Relaxed surfaces of Hf2Ta3Si4 (Pnma)

Miller indices refer to the conventional cell with roughly a = 6.7 Å, b = 12.9 Å, c = 6.8 Å. A slab's termination, or an adsorbate's site, needn't be the most stable one. Unless it was free, the lattice is the bulk crystal's, which may come from another functional.

A (231) slab (40 Hf, 80 Si and 60 Ta atoms), relaxed in r2SCAN:
180
Lattice="15.1344 0 0 -3.2013 15.7476 0 0 0 27.6313" pbc="T T F"
Ta 2.513 6.55 7.632
Si 13.544 3.536 7.802
Ta 8.584 5.015 8.222
Si 9.75 7.238 8.198
Si 13.435 7.286 8.364
Si 11.416 10.603 8.37
Ta 0.068 5.353 8.484
Si 7.685 11.652 8.45
Si 9.861 2.911 8.63
Si 4.558 7.689 8.602
Si 8.375 15.384 8.645
Si 0.588 7.871 8.68
Ta 2.6 9.442 8.705
Si 4.483 15.305 8.724
Si 2.375 4.247 8.758
Hf 5.028 5.002 8.829
Ta 7.135 7.325 8.795
Hf 3.509 12.771 8.892
Hf 0.459 2.123 8.971
Hf 11.669 5.25 8.995
Ta 9.09 9.676 9.028
Hf -1.123 9.961 9.012
Si 2.47 0.198 9.118
Ta -0.134 13.494 9.136
Si -2.408 12.427 9.166
Hf 9.905 12.997 9.179
Ta 1.904 15.529 9.193
Si 10.623 15.717 9.239
Hf 7.164 2.345 9.325
Hf 5.56 10.17 9.32
Ta 6.537 13.731 9.264
Ta 12.184 2.105 9.431
Si 1.181 11.378 9.437
Ta 3.725 2.358 9.89
Ta 11.563 8.308 9.895
Si 13.982 3.923 10.142
Ta 9.634 0.688 10.22
Si 7.254 5.076 10.224
Ta 2.424 6.655 10.322
Ta 9.111 6.914 10.811
Si 3.719 8.85 10.848
Si 7.325 8.881 10.85
Si 5.266 12.298 10.947
Si 1.745 13.399 10.854
Hf -2.672 14.513 10.921
Ta 11.491 11.058 11.041
Hf -1.016 6.644 11.063
Ta 1.005 9.147 11.118
Si 1.647 1.331 11.239
Si 5.56 1.258 11.238
Hf 9.578 3.795 11.241
Si 3.754 4.638 11.181
Hf 7.948 11.624 11.331
Ta 8.906 15.138 11.286
Si -1.642 9.285 11.432
Ta 14.12 1.523 11.503
Si 11.394 6.097 11.526
Hf 5.545 6.875 11.468
Si 9.602 9.374 11.502
Ta 2.99 11.287 11.474
Hf 3.963 14.77 11.532
Hf 1.08 4.053 11.627
Hf -0.569 11.935 11.638
Ta 0.398 15.382 11.645
Si 11.39 1.763 11.844
Si 6.658 14.139 11.826
Si 7.839 1.72 11.872
Ta 6.023 3.734 11.935
Si 10.187 13.03 11.918
Ta 12.653 4.017 12.254
Ta 5.47 9.989 12.429
Si 7.851 5.56 12.569
Si 1.202 6.819 12.58
Ta 3.564 2.365 12.77
Ta 11.478 8.351 12.891
Si 10.779 15.105 13.146
Ta 2.983 8.611 13.307
Si 1.191 10.606 13.317
Si 12.713 10.611 13.266
Si -0.855 13.988 13.359
Hf 7.954 8.311 13.545
Hf 9.58 0.445 13.578
Si -0.562 2.994 13.623
Si 12.799 6.301 13.604
Ta 10.021 10.844 13.6
Ta 5.387 12.73 13.552
Si 10.644 3.065 13.721
Hf 3.475 5.489 13.738
Ta 6.035 1.045 13.782
Ta 12.01 13.008 13.85
Hf 1.844 13.32 13.752
Hf 1.067 0.734 13.879
Hf -0.565 8.564 13.893
Si 7.401 10.989 13.91
Ta 8.024 3.209 14.031
Si 5.246 7.752 14.027
Si 3.473 11.059 14.008
Ta 12.658 1.324 14.079
Hf 10.091 5.742 14.086
Hf 8.465 13.608 14.053
Si 3.765 0.065 14.273
Si 1.72 3.448 14.315
Ta -0.073 5.443 14.325
Si 5.332 3.443 14.365
Si 4.065 14.696 14.485
Ta 6.567 5.702 14.741
Ta -0.654 11.688 14.861
Si 1.709 7.234 15.052
Si 10.194 8.493 15.063
Ta 12.575 4.064 15.203
Ta 5.392 10.036 15.378
Si 7.858 1.024 15.713
Ta 12.022 10.319 15.696
Si 6.655 12.291 15.787
Si 10.206 12.333 15.759
Si 8.186 15.662 15.806
Hf 3.48 2.118 15.994
Hf 1.83 10.001 16.004
Ta -0.689 14.418 15.986
Si 8.443 4.679 16.129
Si 6.651 7.956 16.106
Ta 3.925 12.53 16.128
Hf 10.88 15.031 16.099
Ta -0.079 2.766 16.157
Si 4.553 4.768 16.199
Hf 12.5 7.178 16.163
Hf 10.097 2.429 16.301
Ta 5.938 14.663 16.345
Si -0.844 9.415 16.45
Hf 8.467 10.259 16.39
Si 1.264 12.722 16.392
Si 12.485 12.795 16.394
Ta 1.906 4.906 16.514
Ta 6.554 2.995 16.59
Hf 3.927 7.409 16.568
Si 12.779 1.755 16.684
Hf 2.382 15.288 16.711
Si 1.166 0.655 16.777
Si -0.809 5.203 16.784
Si 10.72 5.172 16.781
Ta 8.934 7.139 16.821
Ta 0.487 7.398 17.309
Si 10.791 8.977 17.407
Ta 8.411 13.365 17.411
Si 4.063 10.13 17.49
Ta 6.482 5.745 17.737
Ta -0.814 11.695 17.742
Si 1.73 2.675 18.195
Ta 5.861 11.948 18.201
Hf 12.485 3.883 18.311
Hf 10.881 11.708 18.306
Ta 11.508 0.322 18.367
Si 4.221 14.084 18.393
Ta -2.195 14.272 18.438
Ta 3.044 0.559 18.495
Hf 8.14 1.056 18.453
Si 5.319 1.626 18.465
Si 0.44 13.855 18.514
Hf 4.033 4.092 18.619
Ta 8.955 4.378 18.604
Hf 6.376 8.803 18.637
Hf 14.537 1.282 18.74
Hf 2.452 11.93 18.66
Ta 10.91 6.729 18.836
Hf 13.017 9.052 18.802
Ta 0.31 4.611 18.926
Si 0.535 9.806 18.874
Si 10.361 14.495 18.908
Si 2.322 6.182 18.951
Si 13.487 6.365 19.029
Si 8.184 11.142 19.001
Si 6.468 14.416 18.986
Ta 2.843 8.7 19.147
Si 10.36 2.401 19.181
Si 6.629 3.45 19.262
Si 4.61 6.767 19.267
Si 8.295 6.815 19.434
Ta 9.461 9.038 19.41
Si 4.501 10.517 19.829
Ta 0.397 7.503 20

A (101) slab (24 Hf, 48 Si and 36 Ta atoms), relaxed in r2SCAN:
108
Lattice="9.5026 0 0 0 12.959 0 0 0 29.9412" pbc="T T F"
Si 8.689 9.719 7.55
Si 2.619 9.719 8.514
Si 4.988 9.719 8.476
Ta 6.969 8.159 8.743
Ta 6.969 11.28 8.743
Hf 0.732 7.797 8.836
Hf 0.732 11.641 8.836
Hf 5.444 1.154 8.957
Hf 5.444 5.326 8.957
Si 8.121 0.6 9.144
Si 2.816 0.675 9.077
Si 2.816 5.805 9.077
Si 8.121 5.88 9.144
Ta 3.112 3.24 9.466
Ta 7.866 3.24 9.532
Si 8.706 9.719 9.934
Ta 3.868 8.01 10.109
Ta 3.868 11.428 10.109
Ta 0.688 1.654 10.238
Ta 0.688 4.826 10.238
Si 5.467 3.24 10.54
Si 6.1 7.017 10.895
Si 6.1 12.421 10.895
Ta 1.603 9.719 11.026
Ta 6.281 9.719 10.965
Si 1.7 6.947 11.201
Si 1.7 12.492 11.201
Hf 3.923 1.213 11.762
Ta 7.16 1.593 11.779
Si 2.088 3.24 11.834
Ta 7.16 4.887 11.779
Hf 3.923 5.267 11.762
Hf 8.649 7.68 11.789
Hf 8.649 11.759 11.789
Si 9.129 3.24 11.915
Si 4.004 9.719 12.175
Si 5.513 3.24 12.953
Si 0.355 9.719 13.292
Si 7.447 9.719 13.322
Hf 0.855 1.213 13.421
Hf 0.855 5.267 13.421
Hf 5.55 7.704 13.446
Ta 2.344 8.079 13.37
Ta 2.344 11.359 13.37
Hf 5.55 11.734 13.446
Si 7.794 0.504 13.987
Si 7.794 5.975 13.987
Ta 3.217 3.24 14.221
Ta 7.929 3.24 14.192
Si 3.403 0.503 14.325
Si 3.403 5.977 14.325
Si 4.041 9.719 14.637
Ta 5.591 1.605 14.946
Ta 5.591 4.874 14.946
Ta 8.779 8.085 14.996
Ta 8.779 11.354 14.996
Si 0.827 3.24 15.304
Si 1.464 6.982 15.616
Si 1.464 12.456 15.616
Ta 1.65 9.719 15.721
Ta 6.441 9.719 15.749
Si 6.576 6.984 15.954
Si 6.576 12.455 15.954
Hf 8.819 1.225 16.496
Hf 8.819 5.255 16.496
Hf 4.012 7.692 16.521
Hf 4.012 11.746 16.521
Ta 2.524 1.6 16.572
Si 4.512 3.24 16.65
Si 6.922 3.24 16.619
Ta 2.524 4.88 16.572
Si 8.856 9.719 16.988
Si 0.863 3.24 17.766
Si 5.241 9.719 18.027
Si 2.779 9.719 18.107
Hf 5.72 1.2 18.152
Hf 5.72 5.279 18.152
Hf 0.944 7.692 18.179
Ta 7.21 8.072 18.162
Ta 7.21 11.366 18.162
Hf 0.944 11.746 18.179
Si 3.167 0.467 18.74
Si 3.167 6.012 18.74
Ta 3.264 3.24 18.916
Si 8.27 0.538 19.046
Ta 8.088 3.24 18.976
Si 8.27 5.942 19.046
Si 8.903 9.719 19.401
Ta 4.179 8.133 19.703
Ta 4.179 11.305 19.703
Ta 0.999 1.531 19.832
Ta 0.999 4.949 19.832
Si 5.663 3.24 20.007
Ta 6.503 9.719 20.409
Ta 1.755 9.719 20.475
Si 6.249 7.079 20.797
Si 6.249 12.359 20.797
Si 2.051 7.154 20.864
Si 2.051 12.284 20.864
Hf 8.925 7.633 20.984
Hf 8.925 11.805 20.984
Hf 4.136 1.318 21.105
Hf 4.136 5.162 21.105
Ta 7.401 1.679 21.198
Ta 7.401 4.8 21.198
Si 2.248 3.24 21.427
Si 9.382 3.24 21.465
Si 5.68 3.24 22.391

A (132) slab (40 Hf, 80 Si and 60 Ta atoms), relaxed in r2SCAN with the first 60 atoms held:
180
Lattice="14.9148 0 0 2.8059 15.8229 0 0 0 27.232" pbc="T T F"
Hf 12.375 7.197 11.404
Ta 16.266 10.643 11.387
Si 6.727 12.623 11.418
Hf 13.723 15.092 11.427
Ta 14.337 4.663 11.487
Si 2.054 0.039 11.573
Hf 6.468 2.14 11.555
Ta 3.928 6.586 11.598
Si 9.76 7.925 11.609
Hf 7.816 10.035 11.579
Ta 1.455 2.495 11.725
Si 11.733 4.521 11.69
Si 8.092 4.422 11.831
Si 3.235 9.015 11.79
Ta 12.935 2.165 12.196
Ta 13.813 12.007 12.296
Si 8.579 0.581 12.536
Si 9.141 15.242 12.457
Ta 3.908 3.815 12.697
Ta 4.785 13.657 12.797
Si 14.486 6.808 13.203
Si 9.628 11.401 13.162
Si 5.988 11.302 13.303
Ta 16.266 13.328 13.268
Hf 9.905 5.788 13.415
Si 7.961 7.898 13.384
Ta 13.793 9.237 13.395
Hf 11.252 13.683 13.438
Si 15.667 15.784 13.42
Ta 3.383 11.16 13.506
Hf 3.998 0.731 13.566
Si 10.994 3.2 13.575
Ta 1.455 5.179 13.606
Hf 5.345 8.626 13.59
Si 14.8 3.113 13.7
Si 11.928 10.973 13.772
Hf 6.468 5.461 13.882
Ta 10.359 8.907 13.866
Si 15.734 10.886 13.896
Hf 7.816 13.356 13.905
Hf 0.561 0.403 14.034
Ta 8.431 2.926 13.966
Ta 12.935 4.85 14.076
Si 3.853 6.188 14.087
Hf 1.909 8.298 14.057
Si 13.868 14.125 14.052
Ta 10.463 0.759 14.204
Si 5.826 2.784 14.169
Si 2.185 2.686 14.31
Si 12.242 7.279 14.268
Ta 7.029 0.429 14.674
Ta 7.906 10.271 14.775
Si 3.235 13.506 14.936
Si 5.478 14.667 15.015
Ta 12.916 2.079 15.175
Ta 13.793 11.921 15.276
Si 3.721 9.664 15.641
Si 8.579 5.071 15.682
Ta 10.359 11.591 15.746
Si 14.996 9.566 15.781
Si 3.135 2.917 7.504
Si 5.223 4.023 7.54
Ta 13.713 1.103 7.949
Ta 15.751 7.405 7.934
Si 2.945 14.82 8.186
Si 6.568 14.856 8.168
Si 11.465 10.334 8.269
Si 4.878 11.248 8.302
Ta 10.39 0.927 8.518
Si 9.667 3.424 8.452
Si 7.946 6.742 8.509
Hf 5.237 1.399 8.642
Si 11.707 6.434 8.627
Ta 15.223 14.726 8.637
Ta 13.221 8.535 8.737
Hf 6.799 9.229 8.665
Ta 10.612 12.692 8.656
Si 12.659 14.261 8.694
Si 8.798 14.457 8.672
Hf 0.976 4.238 8.795
Si 15.657 9.786 8.846
Hf 2.32 12.18 8.826
Hf 1.967 0.969 8.995
Ta 5.379 6.437 9.046
Ta 7.2 12.345 8.982
Si 7.951 1.844 9.072
Si 13.98 6.066 9.139
Si 2.789 6.285 9.059
Ta 9.968 8.208 9.143
Hf 3.356 8.971 9.087
Si 9.11 10.638 9.091
Hf 12.279 3.784 9.24
Ta 7.225 4.245 9.195
Hf 13.697 11.758 9.249
Ta 3.896 3.912 9.8
Ta 4.806 13.712 9.761
Si 12.272 1.138 10.042
Si 14.497 2.284 9.991
Ta 9.795 5.528 10.131
Ta 10.723 15.418 10.171
Si 15.547 13.15 10.676
Si 5.462 8.531 10.77
Si 11.901 13.094 10.838
Ta 7.261 15.051 10.795
Hf 15.79 7.534 10.857
Si 13.871 9.605 10.912
Ta 4.785 10.978 10.938
Hf 17.174 15.413 10.948
Si 3.844 1.688 10.971
Ta 9.28 12.886 11.034
Hf 9.891 2.451 11.125
Si 1.993 4.983 11.118
Ta 7.376 6.902 11.111
Hf 11.23 10.377 11.13
Si 5.789 4.856 11.223
Si 2.931 12.726 11.325
Hf 3.977 4.044 15.894
Si 2.021 6.157 15.879
Ta 7.871 7.497 15.87
Hf 5.354 11.943 15.891
Si 9.754 14.061 15.921
Si 5.097 1.468 16.035
Ta 12.366 9.427 15.997
Si 8.886 1.357 16.149
Ta 10.471 3.436 16.119
Hf 14.313 6.921 16.097
Hf 15.809 14.813 16.056
Hf 15.488 3.711 16.342
Si 6.047 9.242 16.258
Ta 2.536 1.196 16.444
Ta 4.438 7.179 16.352
Si 9.772 9.129 16.383
Hf 16.844 11.638 16.353
Ta 7.034 3.104 16.534
Si 7.978 12.386 16.52
Hf 12.36 14.493 16.521
Si 14.825 0.995 16.63
Si 12.852 4.493 16.565
Hf 10.92 6.569 16.638
Si 6.345 5.539 16.689
Ta 7.358 14.866 16.657
Si 11.184 0.929 16.805
Ta 2.008 8.553 17.331
Ta 3.897 14.498 17.301
Si 14.453 12.943 17.439
Si 12.236 11.807 17.454
Ta 7.01 0.368 17.709
Ta 7.878 10.21 17.775
Hf 13.032 2.332 18.225
Ta 4.531 9.83 18.181
Hf 14.439 10.297 18.231
Ta 1.84 5.875 18.343
Ta 6.41 7.607 18.346
Si 2.701 3.442 18.383
Hf 8.466 5.133 18.386
Si 12.736 8.018 18.35
Si 3.871 12.235 18.444
Hf 9.896 13.097 18.439
Ta 4.62 1.746 18.479
Si 8.978 7.873 18.529
Si 11.068 4.3 18.641
Hf 9.493 1.902 18.651
Ta 13.504 5.548 18.745
Hf 10.873 9.869 18.651
Hf 6.512 12.748 18.728
Ta 1.195 1.381 18.817
Hf 5.012 4.848 18.8
Ta 14.302 15.172 18.845
Si 5.836 15.462 18.771
Si 16.864 15.649 18.776
Si 15.016 7.655 18.858
Si 3.875 7.363 18.979
Si 2.129 10.652 19.004
Ta 16.345 13.161 18.961
Si 6.939 2.835 19.17
Si 15.265 3.749 19.201
Si 8.068 14.994 19.297
Si 11.66 15.082 19.285
Ta 10.969 6.668 19.548
Ta 12.97 12.964 19.512

A (010) slab (8 Hf, 16 Si and 12 Ta atoms), relaxed in r2SCAN:
36
Lattice="6.637 0 0 0 6.8007 0 0 0 26.9624" pbc="T T F"
Si 5.523 3.521 7.536
Si 2.204 6.68 7.536
Hf 0.017 1.207 8.388
Hf 3.336 2.193 8.388
Ta 1.015 4.589 8.553
Ta 4.334 5.612 8.553
Si 3.027 4.2 10.188
Si 6.346 6.001 10.188
Si 4.671 0.896 10.253
Si 1.352 2.505 10.253
Ta 5.529 3.419 10.296
Ta 2.21 6.782 10.296
Ta 1.066 4.599 11.873
Ta 4.385 5.603 11.873
Hf 6.613 1.162 12.234
Hf 3.295 2.238 12.234
Si 5.501 3.631 12.993
Si 2.182 6.571 12.993
Si 4.455 0.23 13.97
Si 1.136 3.17 13.97
Hf 3.342 4.562 14.728
Hf 0.024 5.639 14.728
Ta 2.252 1.198 15.089
Ta 5.571 2.202 15.089
Ta 4.427 0.019 16.666
Ta 1.108 3.382 16.666
Si 5.285 4.296 16.709
Si 1.966 5.905 16.709
Si 0.291 0.8 16.775
Si 3.61 2.601 16.775
Ta 2.303 1.189 18.41
Ta 5.622 2.211 18.41
Hf 3.301 4.608 18.575
Hf 6.62 5.593 18.575
Si 4.433 0.12 19.427
Si 1.114 3.28 19.427

A (231) slab (40 Hf, 80 Si and 60 Ta atoms), relaxed in r2SCAN:
180
Lattice="15.1344 0 0 -3.2013 15.7476 0 0 0 27.2391" pbc="T T F"
Si 13.557 3.524 7.621
Ta -2.592 14.629 7.824
Ta 8.58 5.007 8.031
Si 9.737 7.231 8.005
Si 13.444 7.286 8.142
Si 11.399 10.56 8.171
Ta 0.058 5.334 8.322
Si 7.677 11.654 8.258
Si 9.85 2.9 8.437
Si 8.365 15.422 8.426
Ta 2.578 9.474 8.539
Si 4.479 15.307 8.519
Ta 7.105 7.297 8.587
Si 4.502 7.616 8.575
Si 0.568 7.873 8.553
Si 2.319 4.246 8.693
Hf 5.094 4.94 8.656
Hf 3.503 12.761 8.687
Si 2.503 0.243 8.848
Hf 0.48 2.076 8.766
Hf 11.672 5.24 8.804
Ta 9.067 9.663 8.824
Hf -1.138 9.952 8.803
Ta -0.182 13.518 8.904
Si -2.457 12.418 9.002
Hf 9.956 13.012 8.971
Ta 1.912 15.537 9
Si 10.646 15.741 9.027
Hf 7.167 2.356 9.137
Hf 5.537 10.157 9.117
Ta 6.539 13.748 9.054
Si 1.158 11.379 9.249
Ta 12.162 2.114 9.258
Ta 3.724 2.367 9.691
Ta 11.563 8.297 9.691
Ta 9.631 0.69 10.034
Si 13.964 3.922 9.955
Si 7.276 5.073 10.049
Ta 2.4 6.659 9.962
Ta 9.109 6.911 10.618
Si 7.313 8.877 10.645
Si 1.733 13.406 10.627
Si 3.706 8.846 10.667
Si 5.27 12.302 10.731
Hf -1.022 6.626 10.839
Ta 11.485 11.047 10.85
Hf -2.647 14.528 10.827
Ta 1.012 9.142 10.918
Si 5.559 1.265 11.044
Si 3.73 4.667 10.977
Si 1.657 1.339 11.064
Hf 9.574 3.792 11.054
Hf 7.959 11.632 11.111
Ta 8.931 15.138 11.073
Si -1.642 9.281 11.231
Ta 14.125 1.518 11.317
Si 11.391 6.094 11.329
Hf 5.547 6.878 11.271
Si 9.593 9.368 11.3
Ta 2.991 11.296 11.274
Hf 3.959 14.773 11.326
Hf 1.073 4.04 11.435
Hf -0.581 11.931 11.435
Ta 0.402 15.385 11.454
Si 6.67 14.149 11.619
Si 7.838 1.724 11.679
Si 11.391 1.756 11.664
Ta 6.007 3.742 11.729
Si 10.198 13.03 11.717
Ta 12.644 4.016 12.068
Ta 5.464 9.988 12.228
Si 1.227 6.798 12.331
Si 7.852 5.557 12.383
Ta 3.561 2.375 12.577
Ta 11.477 8.348 12.689
Si 10.766 15.111 12.986
Ta 2.973 8.608 13.124
Si 1.192 10.611 13.112
Si 12.719 10.601 13.073
Si -0.852 13.981 13.164
Hf 7.95 8.313 13.348
Ta 5.398 12.728 13.335
Hf 9.586 0.444 13.392
Si -0.566 2.992 13.436
Si 12.807 6.305 13.403
Ta 10.023 10.841 13.398
Si 10.64 3.064 13.539
Hf 1.846 13.324 13.528
Ta 6.036 1.054 13.583
Hf 3.457 5.5 13.56
Hf 1.065 0.729 13.711
Hf -0.546 8.553 13.679
Si 7.405 10.989 13.7
Ta 12.009 13 13.657
Ta 8.022 3.213 13.841
Si 5.238 7.748 13.836
Si 3.477 11.061 13.803
Hf 8.459 13.609 13.847
Ta 12.647 1.325 13.904
Hf 10.095 5.74 13.891
Si 3.763 0.072 14.075
Si 1.718 3.443 14.127
Ta -0.063 5.445 14.115
Si 5.326 3.452 14.166
Si 4.078 14.69 14.253
Ta 6.568 5.705 14.55
Ta -0.65 11.678 14.662
Si 1.684 7.255 14.908
Si 10.193 8.496 14.857
Ta 12.581 4.065 15.011
Ta 5.401 10.037 15.171
Si 7.847 1.024 15.522
Ta 12.038 10.311 15.51
Si 6.654 12.297 15.575
Si 10.207 12.329 15.56
Si 8.174 15.652 15.62
Hf 3.492 2.122 15.804
Hf 1.838 10.013 15.804
Ta -0.693 14.416 15.786
Si 8.452 4.686 15.94
Si 6.654 7.959 15.91
Ta 3.92 12.535 15.922
Hf 10.884 15.028 15.913
Ta -0.08 2.757 15.965
Si 4.553 4.772 16.008
Hf 12.498 7.176 15.968
Hf 10.086 2.421 16.128
Hf 8.471 10.261 16.185
Si 1.254 12.715 16.175
Si 12.486 12.789 16.195
Ta 5.913 14.663 16.166
Ta 1.899 4.911 16.321
Si -0.82 9.386 16.262
Ta 6.56 3.006 16.389
Hf 3.932 7.427 16.4
Hf 2.356 15.273 16.412
Si 12.775 1.751 16.508
Si 1.178 0.647 16.612
Si -0.795 5.207 16.572
Si 10.732 5.176 16.594
Ta 8.937 7.142 16.621
Si 10.769 8.98 17.19
Ta 8.414 13.363 17.205
Ta 0.511 7.395 17.277
Si 4.081 10.131 17.284
Ta 6.482 5.756 17.548
Ta -0.814 11.686 17.548
Si 1.752 2.675 17.99
Ta 5.883 11.939 17.981
Hf 12.508 3.896 18.122
Hf 10.878 11.698 18.102
Ta 11.506 0.306 18.185
Si 5.368 1.636 18.237
Si 4.198 14.06 18.212
Ta -2.202 14.263 18.239
Ta 3.093 0.535 18.335
Hf 8.089 1.041 18.268
Hf 4.049 4.101 18.436
Ta 8.978 4.39 18.416
Hf 6.373 8.813 18.435
Si 0.408 13.811 18.391
Si 0.592 9.807 18.546
Hf 2.431 11.977 18.473
Hf 14.542 1.292 18.552
Hf 12.951 9.113 18.583
Ta 0.333 4.579 18.7
Si 2.343 6.18 18.686
Si 13.543 6.437 18.664
Ta 10.94 6.756 18.653
Si 10.365 14.494 18.72
Si 8.195 11.153 18.803
Si 6.479 14.379 18.814
Ta 2.853 8.719 18.917
Si 10.368 2.399 18.981
Si 6.646 3.494 19.068
Si 4.601 6.767 19.097
Si 8.308 6.822 19.234
Ta 9.465 9.046 19.208
Ta 2.301 15.171 19.415
Si 4.488 10.529 19.618

A (132) slab (40 Hf, 80 Si and 60 Ta atoms), relaxed in r2SCAN with the first 61 atoms held:
180
Lattice="14.9148 0 0 2.8059 15.8229 0 0 0 27.2925" pbc="T T F"
Si 14.8 3.113 11.382
Ta 10.359 8.907 11.548
Si 11.928 10.973 11.454
Ta 8.431 2.926 11.648
Hf 6.468 5.461 11.564
Si 15.734 10.886 11.579
Hf 7.816 13.356 11.588
Hf 0.561 0.403 11.716
Hf 1.909 8.298 11.739
Si 13.868 14.125 11.734
Ta 12.935 4.85 11.759
Si 3.853 6.188 11.77
Ta 10.463 0.759 11.886
Si 5.826 2.784 11.851
Si 2.185 2.686 11.992
Si 12.242 7.279 11.951
Ta 7.029 0.429 12.357
Ta 7.906 10.271 12.457
Si 3.235 13.506 12.618
Si 5.478 14.667 12.697
Ta 12.916 2.079 12.858
Ta 13.793 11.921 12.958
Si 3.721 9.664 13.323
Si 8.579 5.071 13.364
Ta 10.359 11.591 13.429
Si 2.054 6.162 13.545
Si 14.996 9.566 13.464
Hf 3.998 4.052 13.575
Ta 7.886 7.5 13.556
Hf 5.345 11.947 13.599
Si 9.76 14.048 13.581
Si 5.087 1.463 13.736
Ta 12.391 9.424 13.667
Hf 15.811 14.817 13.727
Ta 10.463 3.443 13.767
Hf 14.353 6.889 13.75
Si 8.894 1.376 13.86
Si 6.021 9.237 13.933
Hf 15.476 3.724 14.043
Ta 4.452 7.171 14.027
Ta 2.524 1.19 14.127
Si 9.828 9.15 14.057
Hf 16.824 11.619 14.066
Ta 7.029 3.113 14.237
Si 12.861 4.452 14.248
Hf 10.917 6.562 14.218
Si 7.961 12.388 14.213
Hf 12.375 14.489 14.195
Si 14.834 1.048 14.33
Si 6.335 5.542 14.429
Ta 7.362 14.845 14.365
Si 11.193 0.949 14.47
Ta 3.928 14.515 14.835
Ta 1.999 8.535 14.936
Si 12.242 11.769 15.097
Si 14.486 12.931 15.175
Ta 7.009 0.342 15.336
Ta 7.886 10.184 15.437
Si 2.672 3.335 15.843
Si 12.729 7.928 15.802
Ta 4.452 9.855 15.907
Si 12.166 1.167 7.658
Si 14.253 2.269 7.7
Ta 4.892 13.77 7.684
Ta 9.849 5.666 8.097
Ta 10.636 15.2 8.094
Si 11.965 13.082 8.349
Si 15.531 13.1 8.329
Si 5.555 8.6 8.413
Si 13.889 9.503 8.463
Si 3.787 1.708 8.614
Ta 7.258 14.994 8.644
Si 2.04 5 8.674
Si 6.82 12.477 8.71
Si 5.8 4.704 8.785
Hf 15.803 7.486 8.82
Ta 4.703 10.995 8.772
Si 2.857 12.726 8.786
Ta 9.357 12.981 8.819
Hf 17.127 15.436 8.776
Ta 7.311 6.808 8.898
Hf 9.984 2.5 8.953
Si 9.753 8.041 9.008
Hf 11.321 10.442 8.972
Si 2.045 0.076 9.078
Ta 16.213 10.6 9.146
Si 11.799 4.548 9.224
Ta 14.391 4.693 9.201
Hf 12.373 7.229 9.245
Si 3.2 8.895 9.211
Hf 13.777 15.058 9.157
Si 8.075 4.336 9.301
Ta 4.059 6.472 9.299
Hf 6.383 2.062 9.4
Ta 1.332 2.497 9.379
Hf 7.788 10.005 9.383
Ta 12.906 2.177 9.949
Ta 13.805 11.974 9.933
Si 8.593 0.545 10.156
Si 9.168 15.228 10.17
Ta 3.895 3.795 10.3
Ta 4.809 13.657 10.433
Si 9.635 11.41 10.836
Si 14.472 6.792 10.93
Hf 9.887 5.797 11.019
Si 6 11.361 10.973
Ta 16.268 13.309 10.957
Si 7.963 7.87 11.072
Ta 13.798 9.237 11.098
Hf 11.268 13.673 11.108
Si 15.665 15.77 11.123
Ta 3.37 11.156 11.186
Hf 3.965 0.702 11.276
Si 11.003 3.242 11.278
Ta 1.464 5.165 11.275
Hf 5.323 8.652 11.289
Si 9.11 7.809 15.923
Si 11.036 4.422 16.034
Ta 1.965 5.762 16.023
Hf 14.366 10.207 16.049
Hf 12.988 2.308 16.052
Si 3.851 12.323 16.081
Ta 6.465 7.691 16.152
Hf 9.904 13.072 16.218
Si 16.914 15.557 16.199
Ta 4.576 1.71 16.263
Hf 8.41 5.17 16.265
Si 5.788 15.452 16.315
Si 15.058 7.507 16.422
Hf 9.575 1.972 16.5
Ta 13.444 5.444 16.512
Hf 10.939 9.902 16.51
Si 3.872 7.388 16.551
Ta 14.35 15.28 16.604
Ta 1.132 1.372 16.7
Si 6.938 2.765 16.737
Si 2.072 10.652 16.682
Hf 6.458 12.759 16.684
Si 15.354 3.807 16.848
Hf 5.014 4.839 16.83
Ta 16.368 13.132 16.813
Si 11.722 15.079 16.791
Si 8.083 15.016 16.96
Ta 11.021 6.817 17.499
Ta 12.906 12.759 17.463
Si 6.341 10.077 17.6
Si 8.553 11.203 17.606
Ta 1.977 8.477 17.936
Ta 3.91 14.458 17.871
Hf 7.108 0.585 18.384
Ta 13.545 8.088 18.351
Hf 8.528 8.55 18.366
Si 11.71 1.705 18.535
Hf 2.508 3.382 18.538
Ta 10.83 4.129 18.492
Ta 15.425 5.865 18.508
Si 6.826 6.265 18.477
Ta 13.623 0.006 18.644
Si 3.089 6.101 18.596
Si 12.884 10.495 18.601
Hf 4.005 11.348 18.595
Hf 3.611 0.195 18.812
Si 5.213 2.61 18.756
Hf 4.986 8.189 18.801
Ta 7.685 3.778 18.895
Hf 15.525 11.005 18.89
Si 14.852 13.714 18.939
Si 10.955 13.918 18.935
Hf 14.022 3.106 18.966
Si 9.099 5.923 19
Ta 8.394 13.436 19.005
Ta 13.024 15.454 18.976
Si 12.884 5.619 19.139
Ta 10.454 11.429 19.119
Si 11.137 8.922 19.167
Si 1.032 1.104 19.338
Si 9.357 1.984 19.366
Si 5.757 13.362 19.444
Si 17.086 13.248 19.452
Ta 7.047 11.232 19.669
